Relaxed crystal structures

BiFeS (P21/c), relaxed in r2SCAN:
{"group": "P2_1/c", "cell": {"a": 6.554, "b": 6.202, "c": 6.432, "beta": 112.2}, "sites": [["Fe", "4e", 0.3208, -0.0314, 0.3086], ["Bi", "4e", 0.1424, 0.3644, 0.3632], ["S", "4e", 0.3603, 0.6343, 0.1642]]}

BiFeS (P21/c), no spin, relaxed in r2SCAN:
{"group": "P2_1/c", "cell": {"a": 6.212, "b": 6.032, "c": 6.152, "beta": 112.71}, "sites": [["Fe", "4e", 0.3124, -0.0246, 0.3061], ["Bi", "4e", 0.1469, 0.366, 0.3671], ["S", "4e", 0.3633, 0.6399, 0.1654]]}

FeTeS (P213), relaxed in r2SCAN:
{"group": "P2_13", "cell": {"a": 5.856}, "sites": [["Fe", "4a", -0.016, -0.016, -0.016], ["Te", "4a", 0.6266, 0.6266, 0.6266], ["S", "4a", 0.38, 0.38, 0.38]]}

FeZrS (F-43m), relaxed in r2SCAN:
{"group": "F-43m", "cell": {"a": 5.638}, "sites": [["Zr", "4a", 0, 0, 0], ["S", "4b", 0.5, 0.5, 0.5], ["Fe", "4c", 0.25, 0.25, 0.25]]}
